Relaxed structures: Fm-3m Co2MnSn(100) on Fm-3m Cu(111)

3 cells of Co2MnSn(100) on 10 of Cu(111), with [011] along [1-21]; the film is strained by +4.2% and +0.2% in the plane and −2.4% along its normal. The learned potential PET-MAD placed the film on the substrate, for up to three pairs of terminations. DFT then relaxed up to 6 Å on each side of the interface, with the rest of the substrate held and the rest of the film rigid, and the same atoms of each slab alone.

The interface (24 Co, 60 Cu, 12 Mn and 12 Sn atoms), relaxed in r2SCAN+rVV10:
108
Lattice="0 4.3716 0 -12.6197 0 0 0 0 35.84" pbc="T T F"
Cu -11.357 0.724 6.795
Cu -8.833 0.724 6.795
Cu -6.309 0.724 6.795
Cu -3.785 0.724 6.795
Cu -1.261 0.724 6.795
Cu -10.095 2.909 6.795
Cu -7.571 2.909 6.795
Cu -5.047 2.909 6.795
Cu -2.523 2.909 6.795
Cu 0.001 2.909 6.795
Cu -10.096 1.452 8.822
Cu -7.572 1.452 8.822
Cu -5.048 1.452 8.822
Cu -2.524 1.452 8.822
Cu 0 1.452 8.822
Cu -11.358 3.638 8.822
Cu -8.834 3.638 8.822
Cu -6.31 3.638 8.822
Cu -3.786 3.638 8.822
Cu -1.262 3.638 8.822
Cu -12.615 0.002 10.855
Cu -10.091 0.002 10.855
Cu -7.567 0.002 10.855
Cu -5.043 0.002 10.855
Cu -2.519 0.002 10.855
Cu -11.353 2.188 10.855
Cu -8.829 2.188 10.855
Cu -6.305 2.188 10.855
Cu -3.781 2.188 10.855
Cu -1.257 2.188 10.855
Cu -11.356 0.725 12.915
Cu -8.833 0.727 12.892
Cu -6.3 0.727 12.892
Cu -3.776 0.725 12.914
Cu -1.256 0.729 12.902
Cu -12.612 2.913 12.9
Cu -10.088 2.908 12.914
Cu -7.566 2.92 12.892
Cu -5.044 2.908 12.915
Cu -2.522 2.913 12.9
Cu -7.566 1.455 14.904
Cu -1.256 3.631 14.933
Cu -8.82 3.651 14.946
Cu -6.311 3.651 14.948
Cu -10.095 1.415 14.965
Cu -5.036 1.415 14.963
Cu -2.499 1.472 14.957
Cu -0.012 1.472 14.96
Cu -11.339 3.615 14.962
Cu -3.792 3.618 14.964
Cu -12.608 0.01 16.921
Cu -2.518 0.016 16.924
Cu -8.806 2.193 16.919
Cu -6.322 2.189 16.917
Cu -7.567 0.064 17.028
Cu -11.336 2.094 17.022
Cu -3.791 2.098 17.011
Cu -10.093 4.264 17.11
Cu -5.037 4.263 17.12
Cu -1.255 2.279 17.193
Co -1.246 0.554 18.939
Co -9.773 1.466 18.973
Co -5.33 1.49 18.968
Co -7.555 2.986 18.957
Co -3.388 3.437 18.996
Co -11.718 3.454 18.996
Sn -7.551 0.971 20.432
Sn -11.795 1.184 20.488
Sn -3.312 1.173 20.488
Mn -1.245 3.17 20.525
Mn -9.662 3.419 20.476
Mn -5.444 3.418 20.483
Co -1.244 1.05 21.939
Co -9.651 1.177 21.91
Co -5.454 1.179 21.912
Co -11.758 3.342 21.914
Co -7.553 3.261 21.896
Co -3.349 3.336 21.916
Mn -11.751 1.128 23.39
Mn -7.554 1.128 23.375
Mn -3.355 1.127 23.391
Sn -9.65 3.332 23.384
Sn -5.457 3.332 23.385
Sn -1.243 3.282 23.401
Co -9.656 1.127 24.841
Co -5.45 1.127 24.841
Co -1.243 1.127 24.841
Co -11.76 3.312 24.841
Co -7.553 3.312 24.841
Co -3.347 3.312 24.841
Sn -11.76 1.127 26.289
Sn -7.553 1.127 26.289
Sn -3.347 1.127 26.289
Mn -9.656 3.312 26.289
Mn -5.45 3.312 26.289
Mn -1.243 3.312 26.289
Co -9.656 1.127 27.737
Co -5.45 1.127 27.737
Co -1.243 1.127 27.737
Co -11.76 3.312 27.737
Co -7.553 3.312 27.737
Co -3.347 3.312 27.737
Mn -11.76 1.127 29.185
Mn -7.553 1.127 29.185
Mn -3.347 1.127 29.185
Sn -9.656 3.312 29.185
Sn -5.45 3.312 29.185
Sn -1.243 3.312 29.185

The strained slab of Fm-3m Co2MnSn(100) alone (24 Co, 12 Mn and 12 Sn atoms), relaxed in r2SCAN+rVV10:
48
Lattice="0 4.3716 0 -12.6197 0 0 0 0 24" pbc="T T F"
Co -9.647 1.102 6.796
Co -5.441 1.102 6.796
Co -1.234 1.102 6.796
Co -11.75 3.287 6.811
Co -7.543 3.287 6.811
Co -3.337 3.287 6.811
Sn -11.751 1.101 8.34
Sn -7.544 1.101 8.34
Sn -3.337 1.101 8.34
Mn -9.647 3.287 8.384
Mn -5.441 3.287 8.384
Mn -1.234 3.287 8.384
Co -9.647 1.102 9.826
Co -5.441 1.102 9.826
Co -1.234 1.102 9.826
Co -11.75 3.287 9.799
Co -7.544 3.287 9.799
Co -3.337 3.287 9.799
Mn -11.751 1.101 11.262
Mn -7.544 1.101 11.262
Mn -3.337 1.101 11.262
Sn -9.647 3.287 11.271
Sn -5.441 3.287 11.271
Sn -1.234 3.287 11.271
Co -9.647 1.102 12.724
Co -5.441 1.102 12.724
Co -1.234 1.102 12.724
Co -11.751 3.287 12.724
Co -7.544 3.287 12.724
Co -3.337 3.287 12.724
Sn -11.751 1.102 14.172
Sn -7.544 1.102 14.172
Sn -3.337 1.102 14.172
Mn -9.647 3.287 14.172
Mn -5.441 3.287 14.172
Mn -1.234 3.287 14.172
Co -9.647 1.102 15.62
Co -5.441 1.102 15.62
Co -1.234 1.102 15.62
Co -11.751 3.287 15.62
Co -7.544 3.287 15.62
Co -3.337 3.287 15.62
Mn -11.751 1.102 17.068
Mn -7.544 1.102 17.068
Mn -3.337 1.102 17.068
Sn -9.647 3.287 17.068
Sn -5.441 3.287 17.068
Sn -1.234 3.287 17.068

The interface (24 Co, 60 Cu, 12 Mn and 12 Sn atoms), relaxed in r2SCAN+rVV10:
108
Lattice="0 4.3716 0 -12.6197 0 0 0 0 35.84" pbc="T T F"
Cu -11.357 0.724 6.665
Cu -8.833 0.724 6.665
Cu -6.309 0.724 6.665
Cu -3.785 0.724 6.665
Cu -1.261 0.724 6.665
Cu -10.095 2.909 6.665
Cu -7.571 2.909 6.665
Cu -5.047 2.909 6.665
Cu -2.523 2.909 6.665
Cu 0.001 2.909 6.665
Cu -10.096 1.452 8.693
Cu -7.572 1.452 8.693
Cu -5.048 1.452 8.693
Cu -2.524 1.452 8.693
Cu 0 1.452 8.693
Cu -11.358 3.638 8.693
Cu -8.834 3.638 8.693
Cu -6.31 3.638 8.693
Cu -3.786 3.638 8.693
Cu -1.262 3.638 8.693
Cu -12.615 0.002 10.726
Cu -10.091 0.002 10.726
Cu -7.567 0.002 10.726
Cu -5.043 0.002 10.726
Cu -2.519 0.002 10.726
Cu -11.353 2.188 10.726
Cu -8.829 2.188 10.726
Cu -6.305 2.188 10.726
Cu -3.781 2.188 10.726
Cu -1.257 2.188 10.726
Cu -11.352 0.731 12.759
Cu -8.828 0.722 12.778
Cu -6.304 0.728 12.764
Cu -3.78 0.727 12.765
Cu -1.256 0.722 12.777
Cu -12.618 2.915 12.765
Cu -10.086 2.914 12.766
Cu -7.569 2.913 12.78
Cu -5.042 2.917 12.758
Cu -2.516 2.912 12.781
Cu -7.559 1.44 14.814
Cu -2.523 1.438 14.815
Cu -12.611 1.452 14.802
Cu -10.093 1.451 14.803
Cu -5.041 1.458 14.789
Cu -11.351 3.646 14.788
Cu -8.834 3.627 14.837
Cu -6.302 3.639 14.806
Cu -3.782 3.637 14.81
Cu -1.248 3.627 14.836
Cu -5.044 0.035 16.844
Cu -11.354 2.243 16.834
Cu -6.285 2.208 16.849
Cu -12.611 0.01 16.861
Cu -10.089 0.003 16.861
Cu -8.817 2.143 16.861
Cu -1.266 2.146 16.863
Cu -3.796 2.199 16.852
Cu -7.583 4.316 16.856
Cu -2.503 4.31 16.856
Sn -11.305 1.035 19.099
Sn -7.102 1.12 19.106
Sn -2.884 1.132 19.106
Mn -4.995 3.235 19.133
Mn -9.2 3.303 19.145
Mn -0.785 3.293 19.145
Co -9.204 1.103 20.584
Co -4.993 1.066 20.578
Co -0.784 1.098 20.585
Co -11.303 3.242 20.557
Co -7.096 3.296 20.556
Co -2.89 3.304 20.555
Mn -11.303 1.085 22.045
Mn -7.097 1.095 22.043
Mn -2.89 1.097 22.044
Sn -9.2 3.283 22.067
Sn -4.992 3.263 22.064
Sn -0.787 3.28 22.067
Co -9.2 1.095 23.492
Co -4.994 1.081 23.49
Co -0.787 1.093 23.495
Co -11.303 3.273 23.516
Co -7.096 3.28 23.513
Co -2.89 3.281 23.515
Sn -11.303 1.092 24.961
Sn -7.097 1.092 24.961
Sn -2.89 1.092 24.961
Mn -9.2 3.278 24.961
Mn -4.994 3.278 24.961
Mn -0.787 3.278 24.961
Co -9.2 1.092 26.409
Co -4.994 1.092 26.409
Co -0.787 1.092 26.409
Co -11.303 3.278 26.409
Co -7.097 3.278 26.409
Co -2.89 3.278 26.409
Mn -11.303 1.092 27.857
Mn -7.097 1.092 27.857
Mn -2.89 1.092 27.857
Sn -9.2 3.278 27.857
Sn -4.994 3.278 27.857
Sn -0.787 3.278 27.857
Co -9.2 1.092 29.306
Co -4.994 1.092 29.306
Co -0.787 1.092 29.306
Co -11.303 3.278 29.306
Co -7.097 3.278 29.306
Co -2.89 3.278 29.306

The strained slab of Fm-3m Co2MnSn(100) alone (24 Co, 12 Mn and 12 Sn atoms), relaxed in r2SCAN+rVV10:
48
Lattice="0 4.3716 0 -12.6197 0 0 0 0 24" pbc="T T F"
Sn -11.303 1.083 6.827
Sn -7.096 1.083 6.827
Sn -2.89 1.083 6.827
Mn -9.2 3.268 6.949
Mn -4.993 3.268 6.949
Mn -0.787 3.268 6.949
Co -9.2 1.082 8.318
Co -4.993 1.082 8.318
Co -0.787 1.082 8.318
Co -11.303 3.268 8.3
Co -7.096 3.268 8.3
Co -2.89 3.268 8.3
Mn -11.303 1.083 9.802
Mn -7.096 1.083 9.802
Mn -2.89 1.083 9.802
Sn -9.2 3.268 9.83
Sn -4.993 3.268 9.83
Sn -0.786 3.268 9.83
Co -9.2 1.083 11.249
Co -4.993 1.083 11.249
Co -0.786 1.083 11.249
Co -11.303 3.268 11.278
Co -7.096 3.268 11.278
Co -2.89 3.268 11.278
Sn -11.303 1.083 12.724
Sn -7.096 1.083 12.724
Sn -2.89 1.083 12.724
Mn -9.2 3.268 12.724
Mn -4.993 3.268 12.724
Mn -0.786 3.268 12.724
Co -9.2 1.083 14.172
Co -4.993 1.083 14.172
Co -0.786 1.083 14.172
Co -11.303 3.268 14.172
Co -7.096 3.268 14.172
Co -2.89 3.268 14.172
Mn -11.303 1.083 15.62
Mn -7.096 1.083 15.62
Mn -2.89 1.083 15.62
Sn -9.2 3.268 15.62
Sn -4.993 3.268 15.62
Sn -0.786 3.268 15.62
Co -9.2 1.083 17.068
Co -4.993 1.083 17.068
Co -0.786 1.083 17.068
Co -11.303 3.268 17.068
Co -7.096 3.268 17.068
Co -2.89 3.268 17.068
